Relaxed structures from a DFT study of the gas-phase abstraction MoO2Br2 + H → MoO2Br + HBr

They can include metastable forms and fragments. Learned potentials proposed many of the starting structures.

The products' complex (2 Br, 1 H, 1 Mo and 2 O atoms, doublet), relaxed in ωB97X-D3(BJ):
6
pbc="F F F"
Mo 0.51 -0.072 0.649
Br -1.432 1.44 0.465
Br -0.122 -0.86 -1.775
O 1.982 0.735 0.694
O 0.304 -1.287 1.789
H -1.242 0.043 -1.821

The reactants' complex (2 Br, 1 H, 1 Mo and 2 O atoms, doublet), relaxed in ωB97X-D3(BJ):
6
pbc="F F F"
Mo 0.079 0.331 -0.197
Br -1.507 -0.194 1.652
Br 1.552 -1.321 -1.177
O -0.906 0.89 -1.423
O 1.045 1.537 0.433
H -0.263 -1.243 0.712
